Relaxed structures from a DFT study of these cases:
- the sublimation Cu2(C9H19N2O)2(s) → Cu2(C9H19N2O)2(g) (C9H19N2O has SMILES CCOC(=NC(C)C)[N-]C(C)C); molecular crystal, 2 formula units per primitive cell
- the sublimation 1/2 Cu2(C9H19N2O)2(s) → CuC9H19N2O(g) (C9H19N2O has SMILES CCOC(=NC(C)C)[N-]C(C)C); molecular crystal, 2 formula units per primitive cell
- gaseous Cu2(C9H19N2O)2 in the saturated vapor over solid Cu2(C9H19N2O)2 (C9H19N2O has SMILES CCOC(=NC(C)C)[N-]C(C)C); molecular crystal, 2 formula units per primitive cell
- gaseous CuC9H19N2O in the saturated vapor over solid Cu2(C9H19N2O)2 (C9H19N2O has SMILES CCOC(=NC(C)C)[N-]C(C)C); molecular crystal, 2 formula units per primitive cell
- gaseous Cu2(C9H19N2O)2 (C9H19N2O has SMILES CCOC(=NC(C)C)[N-]C(C)C); 2 formula units per primitive cell
- gaseous CuC9H19N2O, the monomer of Cu2(C9H19N2O)2 (C9H19N2O has SMILES CCOC(=NC(C)C)[N-]C(C)C); 2 formula units per primitive cell

They can include metastable forms, forms that only their symmetry keeps from distorting, and reference structures, such as a clean host or a free molecule. Many lattices were held, and may come from another functional.

The crystal (Cu2(C9H19N2O)2), relaxed in rev-vdW-DF2 with the lattice free:
{"group": "P2_1/c", "cell": {"a": 6.903, "b": 16.107, "c": 10.303, "beta": 102.66}, "sites": [["C", "4e", 0.1483, 0.2479, 0.0226], ["C", "4e", 0.1813, 0.6235, 0.2511], ["C", "4e", 0.2485, 0.5084, 0.9243], ["C", "4e", 0.2586, 0.6467, 0.8155], ["C", "4e", 0.3079, 0.1815, 0.0256], ["C", "4e", 0.308, 0.0535, 0.1518], ["C", "4e", 0.3185, 0.5556, 0.8139], ["C", "4e", 0.3387, 0.5596, 0.3047], ["C", "4e", 0.3855, 0.1824, 0.8975], ["Cu", "4e", 0.0042, 0.5618, 0.5714], ["H", "4e", 0.0197, 0.2363, 0.9397], ["H", "4e", 0.0404, 0.6052, 0.2765], ["H", "4e", 0.0854, 0.5127, 0.9086], ["H", "4e", 0.0953, 0.2472, 0.1158], ["H", "4e", 0.0957, 0.6524, 0.8003], ["H", "4e", 0.1569, 0.6284, 0.1421], ["H", "4e", 0.2073, 0.1898, 0.5092], ["H", "4e", 0.2241, 0.6848, 0.2948], ["H", "4e", 0.2651, 0.1668, 0.8111], ["H", "4e", 0.2902, 0.0576, 0.4249], ["H", "4e", 0.2937, 0.0032, 0.7658], ["H", "4e", 0.3065, 0.6823, 0.737], ["H", "4e", 0.3153, 0.5352, 0.0222], ["H", "4e", 0.3258, 0.6748, 0.9126], ["H", "4e", 0.3685, 0.5564, 0.4144], ["H", "4e", 0.432, 0.1952, 0.1102], ["H", "4e", 0.4426, 0.2445, 0.8799], ["H", "4e", 0.4821, 0.5526, 0.8333], ["H", "4e", 0.4946, 0.6366, 0.598], ["N", "4e", 0.2253, 0.0995, 0.0469], ["N", "4e", 0.233, 0.5186, 0.6827], ["O", "4e", 0.4787, 0.0827, 0.2363]]}

A free molecule (18 C, 2 Cu, 38 H, 4 N and 2 O atoms), relaxed in rev-vdW-DF2:
64
pbc="F F F"
H 4.932 3.511 1.895
H 4.055 4.604 3.002
H 4.486 2.954 3.53
H -4.479 -3.708 -2.738
H -4.067 -3.258 -4.416
H -4.945 -2.107 -3.37
H 1.509 4.069 -0.868
H 2.622 3.898 -2.257
H 1.053 3.045 -2.25
H 2.259 0.792 -2.63
H 3.573 0.312 -1.525
H 3.82 1.666 -2.667
H 3.578 -0.916 2.843
H 2.907 -1.371 4.437
H 2.267 -2.123 2.946
H -0.117 -1.335 3.636
H 0.566 -0.559 5.092
H -0.402 0.399 3.931
H -3.589 1.477 -0.354
H -3.858 2.55 -1.76
H -2.289 2.569 -0.9
H -1.099 2.089 -3.142
H -2.675 2.041 -3.98
H -1.551 0.655 -4.093
H 0.434 -3.943 -0.209
H -0.516 -5.063 0.812
H 0.161 -3.565 1.511
H -2.222 -2.858 2.284
H -3.545 -2.825 1.086
H -2.855 -4.389 1.612
H 2.495 3.646 1.271
H 2.041 3.1 2.908
H -2.042 -3.074 -2.936
H -2.515 -1.469 -3.557
H 3.405 2.488 -0.348
H 2.043 0.85 3.668
H -3.429 0.197 -2.472
H -2.018 -3.723 -0.652
O 3.02 1.671 1.75
O -3.018 -1.855 -1.556
C 1.922 1.083 1.14
C -1.921 -1.208 -1.009
N 1.578 1.461 -0.094
N 1.282 0.143 1.83
N -1.591 0.009 -1.45
N -1.267 -1.845 -0.042
Cu -0.007 0.782 -0.821
Cu 0.008 -0.905 0.95
C 4.156 3.559 2.673
C -4.162 -2.879 -3.387
C 1.899 3.366 -1.619
C 3.087 1.172 -2.009
C 2.657 -1.187 3.38
C 0.34 -0.409 4.024
C -3.115 1.923 -1.242
C -1.942 1.436 -3.424
C -0.301 -4.002 0.608
C -2.617 -3.34 1.375
C 2.834 3.055 2.138
C -2.841 -2.309 -2.921
C 2.55 2.15 -0.957
C 1.613 -0.075 3.248
C -2.577 0.829 -2.172
C -1.583 -3.254 0.248

A free molecule (18 C, 2 Cu, 38 H, 4 N and 2 O atoms), relaxed in rev-vdW-DF2:
64
pbc="F F F"
H 4.598 3.752 2.369
H 3.783 4.107 3.918
H 4.601 2.539 3.677
H -4.598 -3.752 -2.369
H -3.783 -4.107 -3.918
H -4.601 -2.539 -3.677
H 0.573 4.206 -0.24
H 1.675 4.694 -1.562
H 0.455 3.421 -1.834
H 2.328 1.769 -2.576
H 3.731 1.522 -1.504
H 3.517 3.085 -2.345
H 3.542 -1.726 1.765
H 3.221 -2.336 3.416
H 2.028 -2.602 2.11
H 0.518 0.194 4.207
H 0.229 -1.459 3.612
H 1.461 -1.174 4.873
H -3.542 1.726 -1.765
H -3.221 2.336 -3.416
H -2.028 2.602 -2.11
H -1.461 1.174 -4.873
H -0.518 -0.194 -4.207
H -0.229 1.459 -3.612
H -1.675 -4.694 1.562
H -0.455 -3.421 1.834
H -0.573 -4.206 0.24
H -3.731 -1.522 1.504
H -3.517 -3.085 2.345
H -2.328 -1.769 2.576
H 2.097 3.507 2.145
H 2.099 2.295 3.458
H -2.097 -3.507 -2.145
H -2.099 -2.295 -3.458
H 2.867 3.234 0.062
H 2.839 0.127 3.247
H -2.839 -0.127 -3.247
H -2.867 -3.234 -0.062
O 3.055 1.703 1.695
O -3.055 -1.703 -1.695
C 1.95 1.107 1.101
C -1.95 -1.107 -1.101
N 1.462 1.658 -0.01
N 1.452 0.008 1.664
N -1.452 -0.008 -1.664
N -1.462 -1.658 0.01
Cu 0.002 0.863 -0.87
Cu -0.002 -0.863 0.87
C 4.001 3.317 3.184
C -4.001 -3.317 -3.184
C 1.16 3.84 -1.096
C 2.988 2.26 -1.842
C 2.759 -1.886 2.522
C 1.009 -0.759 3.958
C -2.759 1.886 -2.522
C -1.009 0.759 -3.958
C -1.16 -3.84 1.096
C -2.988 -2.26 1.842
C 2.71 2.737 2.649
C -2.71 -2.737 -2.649
C 2.167 2.777 -0.655
C 2.069 -0.564 2.871
C -2.069 0.564 -2.871
C -2.167 -2.777 0.655

A free molecule (9 C, 1 Cu, 19 H, 2 N and 1 O atoms), relaxed in rev-vdW-DF2:
32
pbc="F F F"
H 0.029 -1.837 3.064
H -1.742 -1.873 3.286
H -0.973 -2.921 2.063
H 1.036 -1.907 -3.297
H -0.528 -2.416 -3.997
H 0.052 -0.741 -4.218
H -2.169 0.131 -3.186
H -2.719 -1.557 -2.975
H -2.663 -0.448 -1.575
H -0.324 2.691 2.303
H 1.292 2.933 3.029
H 0.912 3.624 1.426
H 2.98 2.39 0.449
H 3.107 0.621 0.651
H 3.324 1.698 2.062
H -1.037 0.166 1.974
H -2.068 -0.912 0.993
H -0.708 -2.007 -1.522
H 1.069 0.621 2.064
Cu 0.565 1.861 -1.768
N 0.037 -0.057 -1.62
O -0.04 -0.989 0.532
C 0.163 0.088 -0.305
N 0.525 1.294 0.146
C -0.934 -1.932 2.542
C 0.006 -1.586 -3.511
C -2.151 -0.738 -2.506
C 0.753 2.756 2.085
C 2.758 1.55 1.128
C -1.097 -0.834 1.515
C -0.702 -1.154 -2.227
C 1.249 1.485 1.396

A free molecule (9 C, 1 Cu, 19 H, 2 N and 1 O atoms), relaxed in rev-vdW-DF2:
32
pbc="F F F"
H 1.313 -2.821 0.295
H 2.874 -2.324 -0.415
H 2.002 -1.213 0.671
H 2.137 3.203 -0.81
H 2.801 1.648 -1.362
H 2.284 2.872 -2.559
H -0.383 3.709 -1.158
H -0.211 3.348 -2.901
H -1.419 2.471 -1.918
H -3.469 -1.103 0.705
H -3.368 -2.248 2.074
H -3.286 -0.487 2.368
H -1.016 -0.833 3.595
H 0.305 -1.684 2.754
H -1.143 -2.588 3.283
H 1.004 -2.127 -2.108
H 1.74 -0.542 -1.742
H 0.562 1.043 -2.333
H -1.199 -2.113 0.803
Cu -0.493 1.835 1.467
N 0.352 1.272 -0.251
O -0.183 -0.94 -0.981
C -0.268 0.097 -0.077
N -1.002 -0.043 1.02
C 1.874 -1.971 -0.118
C 2.049 2.422 -1.582
C -0.408 2.905 -1.912
C -2.99 -1.294 1.676
C -0.788 -1.631 2.868
C 1.162 -1.378 -1.319
C 0.636 1.837 -1.564
C -1.467 -1.324 1.53
